Relaxed structures from a DFT study of an O vacancy near the interface of Al2O3 on As-terminated In0.5Ga0.5As(001)

They can include metastable forms and reference structures, such as a clean host or a free molecule. Learned potentials proposed many of the starting structures, and made any amorphous part.

A reaction's end (Al58As56Ga24H5In24O80, charge +1), relaxed in r2SCAN:
247
Lattice="11.849 0 0 0 11.7451 0 -0.5169 -0.4714 31.2563" pbc="T T T"
As 0.912 0.733 0.244
As 7.952 2.068 0.239
As 4.157 4.728 0.246
As 8.124 7.761 0.265
As 10.709 4.91 0.429
H 5.272 5.752 0.396
As 0.734 6.574 0.535
As 9.616 9.721 0.637
As 3.476 9.37 0.657
In -0.016 2.793 1.56
In 5.81 8.752 1.563
Ga 2.663 11.496 1.61
In 5.75 2.963 1.706
Ga 8.545 0.03 1.756
Ga 2.661 5.758 1.943
Ga 9.03 5.986 1.873
In 11.711 8.668 1.909
As 4.124 1.335 3.02
As 10.109 1.428 3.108
As 7.422 4.452 3.116
As 4.221 7.235 3.207
As 7.274 10.206 3.216
As 1.442 4.147 3.308
As 1.424 10.178 3.327
As 10.16 7.33 3.528
In 5.684 -0.038 4.645
Ga 8.724 2.873 4.581
In 11.617 -0.068 4.675
Ga 2.879 2.764 4.684
In 5.758 5.76 4.701
Ga 2.84 8.686 4.692
In 11.75 5.686 4.781
Ga 8.678 8.8 4.776
As 1.452 1.344 6.138
As 7.351 1.41 6.081
As 4.202 4.25 6.165
As 10.052 4.277 6.166
As 1.484 7.229 6.173
As 7.318 7.277 6.173
As 4.158 10.203 6.157
As 10.068 10.235 6.205
Ga 2.793 -0.102 7.629
Ga 8.702 -0.03 7.599
In 5.802 2.828 7.645
In 11.711 2.833 7.601
Ga 2.833 5.752 7.598
Ga 8.708 5.806 7.603
In 11.699 8.713 7.609
In 5.753 8.756 7.652
As 4.174 1.372 9.1
As 10.091 1.391 9.069
As 1.448 4.325 9.068
As 7.362 4.348 9.101
As 4.163 7.23 9.07
As 10.075 7.265 9.082
As 1.438 10.182 9.098
As 7.368 10.244 9.089
In -0.165 -0.074 10.537
Ga 2.819 2.875 10.531
Ga 8.761 2.884 10.515
In 11.663 5.767 10.524
Ga 2.8 8.678 10.527
Ga 8.729 8.773 10.547
In 5.79 -0.059 10.589
In 5.739 5.797 10.573
As 1.417 1.446 11.978
As 7.401 1.475 12.014
As 10.12 4.279 12.036
As 1.392 7.236 11.993
As 7.346 7.293 11.998
As 4.208 10.124 11.966
As 10.112 10.23 12.044
As 4.158 4.318 12.071
Ga 2.825 -0.087 13.274
Ga 8.712 5.787 13.382
Ga 8.792 0.051 13.463
Ga 2.704 5.765 13.475
In -0.152 8.717 13.498
In -0.122 2.861 13.578
In 5.846 2.924 13.55
In 5.791 8.732 13.552
As 4.184 1.299 14.758
As 1.479 10.31 14.81
As 10.001 7.221 14.879
As 4.028 7.261 14.911
As 7.461 10.325 14.88
As 7.378 4.516 15.027
As 10.148 1.431 15.12
As 1.424 4.327 15.125
In 5.707 -0.111 16.326
Ga 2.948 2.703 16.337
Ga 2.859 8.932 16.319
Ga 8.819 8.854 16.339
In -0.143 -0.237 16.513
Ga 8.745 3.04 16.459
In 5.561 5.862 16.481
In 11.564 5.862 16.469
As 0.786 8.041 17.533
As 6.624 8.053 17.556
H 8.462 0.408 17.706
As 1.961 0.829 17.731
As 7.358 1.453 17.718
As 4.687 3.698 17.66
As 4.752 9.726 17.908
As 10.678 9.535 17.968
As 10.012 4.594 18.227
H 0.443 1.58 18.948
H 1.118 7.748 18.982
Al 3.129 3.87 19.425
O -0.22 1.976 19.617
O 9.459 -0.29 19.799
Al -0.147 3.769 19.813
O 1.483 4.545 19.766
O 6.878 5.867 19.824
Al 6.91 7.797 19.945
Al 2.432 0.253 19.978
Al 8.633 5.669 19.966
Al 7.416 1.713 20.145
O 6.876 9.543 20.286
O 4.199 0.345 20.414
Al 10.357 1.009 20.428
O 8.764 7.439 20.393
O 9.078 2.28 20.521
O 3.838 5.206 20.521
Al 5.473 10.738 20.511
Al 8.206 10.64 20.613
Al 4.375 2.1 20.713
O 6.066 2.733 20.723
O 6.912 0.139 20.834
Al 5.482 5.708 20.881
Al 2.158 5.808 21.003
O 5.456 7.467 21.129
O 1.348 11.303 21.1
O 2.606 7.506 21.397
O 11.203 3.758 21.558
O 8.767 4.901 21.593
O 0.378 6.326 21.554
Al 9.807 8.171 21.651
O -0.362 8.823 21.839
O 9.063 9.787 21.924
Al 9.335 3.25 22.006
Al 4.122 8.261 22.022
O 4.644 10.011 21.986
O 10.799 0.776 22.113
Al 0.592 10.348 22.323
O 6.248 5.058 22.396
Al 1.05 7.795 22.385
O 4.349 2.653 22.506
Al 6.164 3.254 22.473
O 2.032 4.809 22.521
Al 0.206 4.932 22.605
O 7.789 2.483 22.66
Al 7.915 5.816 22.911
Al 2.776 3.328 22.975
O 9.24 7.114 23.003
O 1.847 9.35 23.066
Al -0.364 1.869 23.269
O 1.292 2.497 23.352
Al 9.649 10.523 23.392
Al 4.751 10.931 23.575
O 10.107 2.938 23.65
O 4.071 7.671 23.726
O 5.882 0.693 23.753
O 11.347 10.654 23.805
O 8.457 -0.09 23.991
Al 7.482 1.396 24.012
O 3.523 0.484 24.14
O 1.207 7.222 24.081
O 6.091 3.108 24.319
O 11.443 5.1 24.292
O 7.053 6.959 24.258
O 8.311 4.786 24.376
O 6.079 9.94 24.368
Al 4.646 1.881 24.489
Al 2.528 8.521 24.567
O 8.969 9.327 24.616
O 3.263 3.286 24.719
Al 8.753 7.587 24.667
Al 5.354 7.129 24.801
O 3.72 9.925 24.846
O 0.002 1.335 24.94
Al 9.959 4.225 24.886
Al 7.63 10.395 24.999
Al 6.673 4.585 25.114
Al 1.5 2.342 25.259
O 5.106 5.431 25.303
Al 0.802 6.013 25.325
Al -0.145 -0.328 25.366
Al 2.989 -0.341 25.687
O 7.884 1.583 25.801
Al 3.618 4.597 25.904
O 1.325 10.696 25.934
O 2.459 5.85 25.96
O 9.556 6.86 25.984
Al 5.249 9.786 26.003
O 2.445 1.259 26.308
O 4.936 1.909 26.297
O 0.945 3.639 26.269
O 5.287 8.033 26.326
O 2.2 8.386 26.325
O 9.848 3.388 26.435
O 10.315 -0.006 26.456
Al 9.507 1.606 26.609
O 7.036 10.204 26.619
Al 6.555 2.272 26.774
O 6.823 4.035 26.759
O 0.279 6.649 26.897
O 4.372 11.058 26.891
Al 10.577 7.476 27.258
O 11.119 9.185 27.25
Al 1.111 9.504 27.347
O 3.493 3.801 27.508
Al 2.106 6.928 27.495
Al 3.48 1.981 27.58
Al 1.078 3.613 28.011
Al 10.601 10.76 27.971
Al 5.181 7.561 28.066
Al 9.673 3.655 28.291
O 3.809 6.467 28.258
Al 7.655 9.958 28.275
O 9.365 1.879 28.371
O 6.888 1.954 28.433
Al 6.745 4.793 28.361
O 6.571 6.529 28.438
O 8.389 8.408 28.353
O 0.433 11.068 28.381
O 1.828 2.078 28.635
O 11.323 4.045 28.703
O 1.651 5.24 28.737
O 1.747 8.395 28.669
O 9.02 11.065 28.687
Al 4.726 11.163 28.663
O 8.454 4.858 28.771
O 4.675 9.105 28.786
O 4.441 1.281 28.932
O 10.33 6.706 28.858
Al 3.592 4.848 29.027
O 6.522 11.111 29.041
Al 8.43 6.815 29.111
Al 7.986 0.749 29.221
O 5.42 4.039 29.231
O 2.941 10.988 29.179
Al 1.517 0.404 29.36
Al -0.134 5.658 29.429
Al 3.029 9.229 29.594
Al 5.668 2.3 29.716
H 9.537 9.441 30.466

A reaction's end (Al58As56Ga24H5In24O80, charge +1), relaxed in r2SCAN:
247
Lattice="11.849 0 0 0 11.7451 0 -0.5169 -0.4714 31.2563" pbc="T T T"
As 0.907 0.716 0.242
As 4.142 4.708 0.233
As 7.963 2.058 0.265
As 8.124 7.751 0.261
As 10.672 4.859 0.419
H 5.257 5.728 0.411
As 0.696 6.526 0.529
As 3.467 9.346 0.646
As 9.616 9.706 0.642
In 11.816 2.763 1.567
In 5.8 8.73 1.558
Ga 2.652 11.467 1.609
In 5.739 2.935 1.71
Ga 8.541 0.006 1.764
Ga 2.641 5.726 1.933
Ga 9.017 5.953 1.867
In 11.701 8.631 1.906
As 4.114 1.302 3.015
As 10.104 1.395 3.116
As 7.409 4.425 3.114
As 4.209 7.203 3.192
As 7.268 10.176 3.213
As 1.432 4.116 3.304
As 1.415 10.142 3.32
As 10.149 7.294 3.523
In 5.677 -0.07 4.641
Ga 8.714 2.842 4.578
Ga 2.87 2.731 4.678
In 5.744 5.731 4.694
Ga 2.834 8.65 4.682
In 11.612 11.638 4.674
In 11.741 5.654 4.777
Ga 8.671 8.764 4.772
As 1.45 1.305 6.13
As 7.347 1.374 6.075
As 4.154 10.164 6.146
As 4.197 4.213 6.156
As 10.047 4.239 6.159
As 1.481 7.193 6.164
As 7.311 7.24 6.164
As 10.064 10.195 6.199
Ga 8.699 -0.07 7.591
In 5.797 2.79 7.637
In 11.705 2.79 7.59
Ga 2.829 5.713 7.589
Ga 8.703 5.767 7.593
In 5.748 8.718 7.643
In 11.697 8.675 7.602
Ga 2.792 11.601 7.619
As 4.176 1.323 9.087
As 10.09 1.347 9.06
As 1.448 4.279 9.052
As 7.36 4.308 9.088
As 4.163 7.188 9.059
As 10.075 7.221 9.069
As 1.439 10.141 9.089
As 7.369 10.2 9.075
In -0.164 -0.118 10.53
Ga 2.817 2.822 10.511
Ga 8.758 2.843 10.5
In 11.666 5.72 10.507
Ga 2.802 8.636 10.517
Ga 8.729 8.727 10.533
In 5.794 -0.105 10.578
In 5.74 5.757 10.563
As 1.419 1.402 11.968
As 7.406 1.428 12
As 10.121 4.234 12.017
As 4.162 4.259 12.043
As 1.397 7.183 11.973
As 7.352 7.246 11.989
As 4.218 10.075 11.954
As 10.113 10.178 12.028
Ga 2.829 -0.138 13.258
Ga 8.8 0.004 13.448
Ga 2.715 5.705 13.444
Ga 8.72 5.739 13.372
In 5.844 2.87 13.531
In -0.16 8.651 13.475
In 5.8 8.684 13.547
In -0.13 2.816 13.563
As 4.179 1.259 14.748
As 1.484 10.234 14.759
As 4.049 7.17 14.878
As 10.007 7.163 14.877
As 7.463 10.296 14.864
As 7.401 4.438 15.013
As 10.162 1.375 15.111
As 1.404 4.302 15.101
In 5.678 -0.18 16.328
Ga 2.851 2.632 16.301
Ga 8.834 8.825 16.306
Ga 2.901 8.879 16.255
In -0.054 -0.239 16.49
Ga 8.756 2.959 16.462
In 5.626 5.816 16.451
In 11.555 5.814 16.497
As 0.81 8.006 17.497
As 6.64 8.022 17.511
As 2.223 0.578 17.626
As 4.682 3.612 17.593
H 8.452 0.349 17.73
As 7.351 1.393 17.738
As 4.721 9.64 17.85
As 10.709 9.517 17.916
As 10.045 4.509 18.272
H 1.141 7.729 18.952
Al 3.149 4.117 19.228
Al 1.232 0.616 19.732
O 9.561 -0.243 19.768
O 1.492 4.544 19.757
O 6.9 5.904 19.816
O -0.049 1.858 19.9
Al -0.111 3.666 19.859
Al 6.925 7.857 19.907
Al 8.654 5.711 19.982
Al 7.449 1.751 20.165
H 3.019 2.645 20.172
O 6.907 9.625 20.208
O 4.476 0.412 20.313
O 8.772 7.492 20.397
O 9.103 2.343 20.546
O 3.854 5.218 20.482
Al 8.287 10.673 20.542
Al 10.335 1.044 20.55
Al 4.493 2.055 20.639
Al 5.572 10.851 20.596
O 6.105 2.824 20.687
O 7.084 0.187 20.938
Al 5.501 5.766 20.864
Al 2.162 5.796 21.031
O 5.466 7.526 21.089
O 0.948 11.397 21.106
O 2.64 7.488 21.402
O 11.203 3.76 21.606
O 8.767 4.965 21.62
O 0.411 6.319 21.557
Al 9.805 8.229 21.679
O -0.342 8.796 21.862
O 9.115 9.87 21.89
Al 9.308 3.318 22.044
Al 4.139 8.318 22.005
O 4.694 10.055 22
O 10.495 0.772 22.317
O 4.276 2.738 22.35
O 6.227 5.127 22.394
Al 1.083 7.794 22.367
Al 0.573 10.303 22.362
Al 6.118 3.322 22.453
O 2.021 4.772 22.522
Al 0.195 4.952 22.629
O 7.756 2.575 22.674
Al 7.899 5.888 22.933
Al 2.75 3.305 23.024
O 9.257 7.151 23.001
O 1.907 9.372 23.013
Al 9.699 10.83 23.248
Al 11.406 1.901 23.347
O 1.261 2.455 23.383
Al 4.76 10.983 23.573
O 5.855 0.77 23.732
O 10.077 3.029 23.7
O 4.095 7.716 23.712
O 11.377 10.684 23.812
O 8.436 0.013 24.014
Al 7.451 1.475 24.016
O 1.236 7.268 24.07
O 3.516 0.527 24.157
O 7.069 7.07 24.225
O 6.016 3.162 24.295
O -0.402 5.156 24.314
O 8.268 4.846 24.401
O 6.104 10.029 24.373
O 9.029 9.429 24.541
Al 4.644 1.897 24.556
Al 8.785 7.703 24.637
Al 2.564 8.556 24.553
O 3.279 3.294 24.729
Al 5.381 7.184 24.79
O 3.737 9.964 24.841
Al 9.931 4.329 24.93
O -0.062 1.362 25.008
Al 7.688 10.438 24.975
Al 6.644 4.598 25.127
Al 1.467 2.329 25.303
O 5.106 5.489 25.304
Al 0.798 6.093 25.322
Al -0.169 -0.33 25.393
Al 2.997 -0.324 25.699
O 7.874 1.666 25.808
Al 3.62 4.632 25.905
O 9.572 6.918 25.944
O 1.329 10.72 25.928
O 2.443 5.866 25.956
Al 5.296 9.839 25.996
O 2.454 1.272 26.334
O 4.953 1.927 26.335
O 0.947 3.636 26.296
O 5.307 8.085 26.32
O 2.215 8.411 26.312
O 10.286 0.012 26.476
O 9.84 3.452 26.46
Al 9.515 1.655 26.603
O 7.087 10.237 26.605
Al 6.564 2.3 26.827
O 6.791 4.064 26.773
O 0.275 6.701 26.9
O 4.391 11.084 26.894
Al 10.559 7.526 27.255
O 11.126 9.228 27.252
Al 1.119 9.528 27.341
O 3.505 3.83 27.508
Al 2.114 6.955 27.493
Al 3.482 2.01 27.608
Al 1.085 3.638 28.032
Al 10.61 10.798 27.991
Al 5.188 7.599 28.054
O 3.821 6.496 28.242
Al 9.679 3.685 28.32
O 8.423 8.43 28.332
Al 7.685 9.984 28.265
O 9.374 1.905 28.372
Al 6.744 4.832 28.37
O 6.576 6.569 28.433
O 0.45 11.105 28.372
O 6.903 1.996 28.482
O 1.843 2.109 28.66
O 11.334 4.077 28.721
O 1.66 5.283 28.725
O 1.757 8.423 28.66
O 9.039 11.083 28.729
Al 4.741 11.185 28.668
O 8.453 4.893 28.771
O 10.335 6.733 28.849
O 4.684 9.135 28.791
O 4.455 1.307 28.949
Al 3.607 4.88 29.026
O 6.54 11.133 29.026
Al 8.437 6.842 29.112
Al 7.999 0.767 29.243
O 5.424 4.076 29.245
O 2.955 11.014 29.186
Al 1.528 0.425 29.373
Al -0.115 5.704 29.406
Al 3.038 9.253 29.594
Al 5.667 2.336 29.753
H 9.538 9.431 30.472

A reaction's end (Al58As56Ga24H5In24O80, charge +1), relaxed in r2SCAN:
247
Lattice="11.849 0 0 0 11.7451 0 -0.5169 -0.4714 31.2563" pbc="T T T"
As 0.918 0.714 0.248
As 4.154 4.711 0.24
As 7.962 2.055 0.259
As 8.127 7.741 0.27
As 10.678 4.86 0.429
H 5.267 5.732 0.414
As 0.702 6.525 0.528
As 9.617 9.699 0.645
As 3.475 9.348 0.658
In -0.024 2.763 1.566
In 5.809 8.727 1.56
Ga 2.662 11.47 1.615
In 5.745 2.939 1.704
Ga 8.544 0.005 1.757
Ga 2.647 5.729 1.93
Ga 9.023 5.952 1.877
In 11.709 8.631 1.903
As 4.125 1.307 3.019
As 10.107 1.395 3.112
As 7.414 4.422 3.12
As 4.214 7.203 3.195
As 7.274 10.177 3.215
As 1.44 4.118 3.304
As 1.42 10.142 3.323
As 10.158 7.297 3.527
In 5.684 -0.07 4.641
Ga 8.72 2.84 4.578
Ga 2.877 2.734 4.675
In 5.747 5.729 4.694
Ga 2.839 8.65 4.683
In 11.613 11.639 4.669
In 11.748 5.653 4.776
Ga 8.676 8.767 4.77
As 1.45 1.31 6.124
As 7.353 1.373 6.078
As 4.16 10.164 6.147
As 4.199 4.215 6.16
As 10.053 4.24 6.16
As 1.486 7.193 6.167
As 7.316 7.241 6.161
As 10.067 10.198 6.2
Ga 8.703 -0.071 7.594
In 5.801 2.79 7.633
In 11.712 2.794 7.591
Ga 2.832 5.714 7.592
Ga 8.706 5.769 7.587
In 5.755 8.717 7.642
In 11.699 8.675 7.597
Ga 2.79 11.606 7.606
As 4.171 1.325 9.078
As 10.098 1.346 9.06
As 1.448 4.285 9.062
As 7.364 4.311 9.082
As 4.168 7.188 9.063
As 10.075 7.223 9.066
As 1.44 10.148 9.079
As 7.373 10.197 9.082
In -0.16 -0.124 10.529
Ga 2.821 2.824 10.51
Ga 8.761 2.844 10.487
In 11.661 5.73 10.511
Ga 2.804 8.649 10.502
Ga 8.735 8.723 10.538
In 5.778 -0.11 10.565
In 5.745 5.752 10.563
As 1.425 1.397 11.968
As 7.391 1.431 11.97
As 10.114 4.235 12.013
As 4.166 4.256 12.047
As 1.393 7.216 11.961
As 7.352 7.244 11.994
As 4.213 10.074 11.96
As 10.119 10.175 12.036
Ga 2.835 -0.131 13.264
Ga 8.768 0.003 13.412
Ga 2.712 5.732 13.406
Ga 8.714 5.732 13.378
In -0.131 2.815 13.547
In 5.858 2.864 13.532
In -0.145 8.666 13.504
In 5.797 8.681 13.551
As 4.23 1.218 14.759
As 1.518 10.251 14.81
As 10.021 7.142 14.878
As 4.051 7.161 14.874
As 7.467 10.288 14.862
As 1.416 4.332 15.038
As 7.385 4.444 15.029
As 10.102 1.385 15.055
Ga 2.973 2.744 16.164
Ga 2.911 8.838 16.274
Ga 8.825 8.793 16.294
In 5.731 -0.193 16.377
In -0.228 11.421 16.389
Ga 8.725 2.951 16.478
In 5.591 5.798 16.487
In 11.559 5.78 16.51
As 0.802 7.981 17.5
As 6.642 8.003 17.518
As 1.558 1.266 17.614
As 4.649 3.629 17.653
H 8.477 0.37 17.786
As 7.358 1.397 17.799
H 0.53 2.376 17.762
As 10.689 9.482 17.922
As 4.734 9.6 17.864
As 10.045 4.479 18.285
H 1.126 7.727 18.959
Al 3.106 3.914 19.401
O 9.596 -0.274 19.793
O 1.473 4.542 19.811
O 6.892 5.9 19.819
Al -0.126 3.689 19.929
Al 6.926 7.844 19.928
Al 8.647 5.704 19.986
Al 1.616 1.006 20.102
O 0.025 1.903 20.119
Al 7.434 1.757 20.249
O 6.917 9.614 20.21
O 4.438 0.35 20.284
O 8.785 7.484 20.398
O 3.846 5.173 20.531
Al 10.391 1.012 20.565
O 9.133 2.307 20.562
Al 8.3 10.663 20.561
Al 5.58 10.83 20.619
Al 4.355 2 20.69
O 6.028 2.767 20.715
Al 5.49 5.743 20.875
O 7.08 0.164 20.958
Al 2.166 5.796 21.046
O 5.467 7.51 21.099
O 1.18 -0.25 21.201
O 2.648 7.489 21.407
O 11.146 3.85 21.64
O 8.732 4.95 21.614
O 0.407 6.355 21.571
Al 9.838 8.227 21.679
O -0.308 8.853 21.843
O 9.117 9.849 21.907
Al 9.314 3.319 22.046
Al 4.144 8.303 22.023
O 4.711 10.035 22.02
O 10.529 0.704 22.332
O 6.221 5.106 22.404
Al 1.093 7.819 22.376
Al 0.65 10.357 22.37
O 4.29 2.67 22.463
Al 6.102 3.299 22.456
O 7.749 2.543 22.637
O 2.001 4.779 22.55
Al 0.185 4.997 22.652
Al 7.899 5.879 22.937
Al 2.721 3.283 23.001
O 9.279 7.138 22.998
O 1.938 9.363 23.034
Al 9.735 10.809 23.256
Al 11.4 1.855 23.377
O 1.238 2.436 23.39
Al 4.774 10.959 23.595
O 5.867 0.738 23.74
O 10.064 2.981 23.707
O 4.103 7.695 23.727
O 11.417 10.668 23.832
O 8.456 -0.002 24.009
Al 7.459 1.457 24.009
O 1.227 7.265 24.081
O 3.521 0.495 24.164
O 7.082 7.056 24.223
O 6.052 3.135 24.304
O 11.436 5.148 24.338
O 8.281 4.828 24.397
O 6.123 10.001 24.383
Al 4.634 1.893 24.507
O 9.054 9.417 24.549
Al 8.804 7.692 24.636
Al 2.576 8.538 24.573
O 3.245 3.282 24.729
Al 5.394 7.166 24.798
Al 9.934 4.293 24.93
O 3.757 9.939 24.865
O -0.06 1.348 25.041
Al 7.707 10.427 24.977
Al 6.655 4.58 25.127
Al 1.476 2.325 25.308
O 5.113 5.467 25.303
Al 0.798 6.083 25.337
Al -0.15 -0.349 25.416
Al 3.012 -0.34 25.711
O 7.885 1.643 25.805
Al 3.617 4.614 25.897
O 2.447 5.855 25.964
O 9.571 6.917 25.958
Al 5.317 9.821 26.009
O 1.347 10.7 25.952
O 2.453 1.255 26.34
O 4.945 1.921 26.309
O 0.944 3.626 26.308
O 5.328 8.065 26.331
O 2.224 8.391 26.33
O 10.291 -0.015 26.488
O 9.843 3.43 26.465
Al 9.521 1.63 26.604
O 7.107 10.228 26.611
Al 6.56 2.28 26.804
O 6.802 4.046 26.773
O 0.279 6.685 26.92
O 4.411 11.071 26.904
Al 10.562 7.514 27.266
O 11.136 9.212 27.272
Al 1.129 9.51 27.358
O 3.512 3.819 27.506
Al 2.123 6.938 27.505
Al 3.493 1.998 27.594
Al 1.088 3.621 28.04
Al 10.617 10.782 28.006
Al 5.199 7.581 28.064
Al 9.684 3.665 28.319
O 3.829 6.48 28.253
Al 7.692 9.971 28.273
O 9.38 1.885 28.376
Al 6.751 4.809 28.37
O 6.584 6.545 28.443
O 8.421 8.415 28.351
O 0.456 11.092 28.388
O 6.905 1.973 28.461
O 1.853 2.097 28.666
O 11.336 4.062 28.73
O 1.667 5.265 28.734
O 1.766 8.405 28.677
O 9.046 11.067 28.744
Al 4.75 11.173 28.674
O 8.458 4.87 28.779
O 4.694 9.116 28.801
O 4.459 1.294 28.942
O 10.333 6.717 28.858
Al 3.614 4.861 29.025
O 6.546 11.119 29.036
Al 8.437 6.823 29.116
Al 8.004 0.756 29.236
O 5.43 4.055 29.247
O 2.965 10.999 29.194
Al 1.541 0.415 29.375
Al -0.111 5.691 29.403
Al 3.05 9.239 29.602
Al 5.677 2.315 29.737
H 9.536 9.419 30.474

A reaction's end (Al58As56Ga24H5In24O80, charge +1), relaxed in HSE06:
247
Lattice="11.849 0 0 0 11.7451 0 -0.5169 -0.4714 31.2563" pbc="T T T"
As 0.901 0.716 0.241
As 4.162 4.72 0.231
As 7.969 2.066 0.263
As 8.122 7.754 0.274
As 10.669 4.852 0.413
H 5.273 5.743 0.411
As 0.68 6.517 0.523
As 3.454 9.331 0.649
As 9.608 9.698 0.649
In 11.814 2.763 1.564
In 5.793 8.736 1.553
Ga 2.654 11.468 1.601
In 5.733 2.933 1.702
Ga 8.537 0.005 1.762
Ga 2.64 5.732 1.918
Ga 9.014 5.945 1.866
In 11.7 8.627 1.896
As 4.117 1.302 3.011
As 10.105 1.394 3.11
As 7.401 4.418 3.108
As 4.21 7.206 3.183
As 7.259 10.177 3.207
As 1.427 4.122 3.292
As 1.408 10.141 3.308
As 10.152 7.292 3.515
In 5.674 -0.071 4.639
Ga 8.712 2.84 4.575
Ga 2.865 2.732 4.671
In 5.74 5.731 4.684
Ga 2.829 8.651 4.675
In 11.611 11.635 4.665
In 11.74 5.655 4.771
Ga 8.668 8.763 4.765
As 1.44 1.305 6.123
As 7.34 1.373 6.072
As 4.197 4.216 6.148
As 4.153 10.164 6.141
As 10.05 4.241 6.154
As 1.473 7.195 6.16
As 7.304 7.238 6.157
As 10.065 10.195 6.192
Ga 8.697 -0.07 7.588
In 5.792 2.793 7.63
In 11.702 2.791 7.586
Ga 2.826 5.714 7.585
Ga 8.701 5.768 7.59
In 5.745 8.717 7.636
In 11.693 8.676 7.598
Ga 2.788 11.604 7.615
As 1.44 4.279 9.049
As 4.177 1.326 9.083
As 10.091 1.348 9.058
As 7.352 4.309 9.084
As 4.164 7.19 9.056
As 10.076 7.223 9.066
As 1.43 10.143 9.086
As 7.361 10.198 9.071
In -0.167 -0.117 10.53
Ga 2.814 2.826 10.51
Ga 8.753 2.843 10.499
In 11.664 5.723 10.504
Ga 2.799 8.639 10.515
Ga 8.726 8.728 10.532
In 5.792 -0.104 10.571
In 5.737 5.758 10.56
As 1.411 1.405 11.968
As 7.396 1.428 12
As 10.121 4.238 12.014
As 4.164 4.262 12.045
As 1.392 7.184 11.973
As 7.342 7.247 11.987
As 4.22 10.08 11.952
As 10.113 10.18 12.028
Ga 2.83 -0.132 13.256
Ga 8.795 0.005 13.449
Ga 2.714 5.708 13.447
Ga 8.713 5.739 13.37
In 5.838 2.869 13.533
In -0.162 8.652 13.473
In 5.794 8.686 13.544
In -0.135 2.822 13.56
As 4.177 1.265 14.758
As 1.482 10.234 14.754
As 4.05 7.178 14.882
As 10.006 7.164 14.875
As 7.449 10.296 14.865
As 7.392 4.438 15.016
As 10.161 1.381 15.109
As 1.394 4.306 15.103
In 5.676 -0.174 16.331
Ga 2.843 2.639 16.309
Ga 8.826 8.825 16.298
Ga 2.898 8.887 16.26
In -0.05 -0.231 16.471
Ga 8.756 2.966 16.468
In 5.617 5.817 16.451
In 11.55 5.822 16.496
As 0.791 8.02 17.483
As 6.627 8.024 17.51
As 2.229 0.563 17.618
As 4.693 3.607 17.592
H 8.463 0.347 17.727
As 7.358 1.387 17.738
As 4.728 9.643 17.847
As 10.707 9.533 17.89
As 10.056 4.507 18.276
H 1.118 7.742 18.938
Al 3.163 4.117 19.234
Al 1.213 0.59 19.721
O 9.557 -0.238 19.776
O 1.507 4.534 19.769
O 6.907 5.909 19.823
O -0.048 1.849 19.899
Al -0.098 3.657 19.869
Al 6.926 7.856 19.908
Al 8.66 5.713 19.99
Al 7.456 1.743 20.165
H 3.037 2.637 20.171
O 6.91 9.623 20.213
O 4.481 0.403 20.315
O 8.776 7.493 20.398
O 3.865 5.217 20.486
Al 8.287 10.673 20.546
Al 10.337 1.042 20.561
Al 4.505 2.043 20.643
O 9.106 2.342 20.551
Al 5.575 10.846 20.6
O 6.113 2.813 20.692
O 7.083 0.182 20.938
Al 5.509 5.766 20.869
Al 2.174 5.788 21.042
O 5.469 7.523 21.095
O 0.919 11.376 21.095
O 2.645 7.483 21.407
O 11.219 3.748 21.614
O 8.777 4.961 21.624
O 0.427 6.303 21.566
Al 9.794 8.228 21.687
O -0.35 8.774 21.87
O 9.12 9.874 21.892
Al 9.313 3.313 22.049
Al 4.142 8.315 22.009
O 4.696 10.052 22.006
O 10.499 0.778 22.324
O 4.286 2.73 22.353
O 6.236 5.118 22.395
Al 1.086 7.784 22.369
Al 0.554 10.289 22.358
Al 6.125 3.313 22.456
O 2.039 4.768 22.53
Al 0.216 4.937 22.639
O 7.762 2.569 22.68
Al 7.902 5.875 22.938
Al 2.765 3.3 23.026
O 9.232 7.154 23.003
O 1.894 9.366 23.01
Al 11.417 1.907 23.34
Al 9.688 10.821 23.262
O 1.27 2.465 23.381
Al 4.758 10.981 23.58
O 5.859 0.767 23.746
O 10.086 3.03 23.7
O 4.095 7.72 23.717
O 11.366 10.677 23.814
O 8.43 0.01 24.026
Al 7.451 1.476 24.025
O 1.241 7.263 24.07
O 3.525 0.525 24.163
O 7.059 7.042 24.247
O 6.025 3.16 24.299
O -0.393 5.153 24.321
O 8.278 4.841 24.405
O 6.093 10.025 24.381
O 9.007 9.425 24.535
Al 4.65 1.893 24.564
Al 8.77 7.698 24.641
Al 2.557 8.557 24.55
O 3.286 3.289 24.731
Al 5.369 7.178 24.798
O 3.73 9.963 24.843
Al 9.939 4.319 24.929
O -0.04 1.356 24.989
Al 7.673 10.437 24.977
Al 6.643 4.608 25.121
Al 1.479 2.326 25.299
O 5.094 5.481 25.303
Al 0.798 6.102 25.328
Al -0.163 -0.326 25.388
Al 2.999 -0.325 25.702
O 7.876 1.67 25.813
Al 3.61 4.627 25.91
O 9.575 6.939 25.946
O 1.329 10.723 25.932
O 2.439 5.866 25.964
Al 5.289 9.832 26.002
O 2.462 1.271 26.334
O 4.956 1.933 26.339
O 0.962 3.627 26.297
O 5.299 8.08 26.325
O 2.201 8.411 26.305
O 10.304 0.033 26.48
O 9.844 3.45 26.462
Al 9.51 1.662 26.614
O 7.08 10.227 26.605
Al 6.565 2.315 26.823
O 6.79 4.077 26.769
O 0.275 6.705 26.907
O 4.39 11.081 26.895
Al 10.558 7.534 27.258
O 11.125 9.236 27.256
Al 1.116 9.529 27.34
O 3.503 3.83 27.512
Al 2.116 6.962 27.491
Al 3.484 2.01 27.609
Al 1.096 3.636 28.03
Al 10.618 10.809 27.99
Al 5.186 7.599 28.061
O 3.818 6.498 28.247
Al 9.682 3.691 28.326
O 8.419 8.435 28.346
Al 7.686 9.988 28.263
O 9.373 1.914 28.377
Al 6.744 4.837 28.37
O 6.573 6.572 28.442
O 0.456 11.101 28.377
O 6.907 2.001 28.474
O 1.85 2.105 28.659
O 11.341 4.079 28.711
O 1.662 5.278 28.729
O 1.768 8.431 28.652
O 9.041 11.091 28.716
Al 4.745 11.189 28.666
O 8.452 4.899 28.768
O 10.333 6.734 28.846
O 4.689 9.136 28.794
O 4.461 1.308 28.947
Al 3.604 4.881 29.025
O 6.544 11.137 29.022
Al 8.436 6.848 29.118
Al 7.996 0.771 29.238
O 5.428 4.076 29.242
O 2.967 11.018 29.196
Al 1.535 0.424 29.376
Al -0.113 5.704 29.393
Al 3.043 9.258 29.595
Al 5.673 2.337 29.743
H 9.514 9.434 30.478
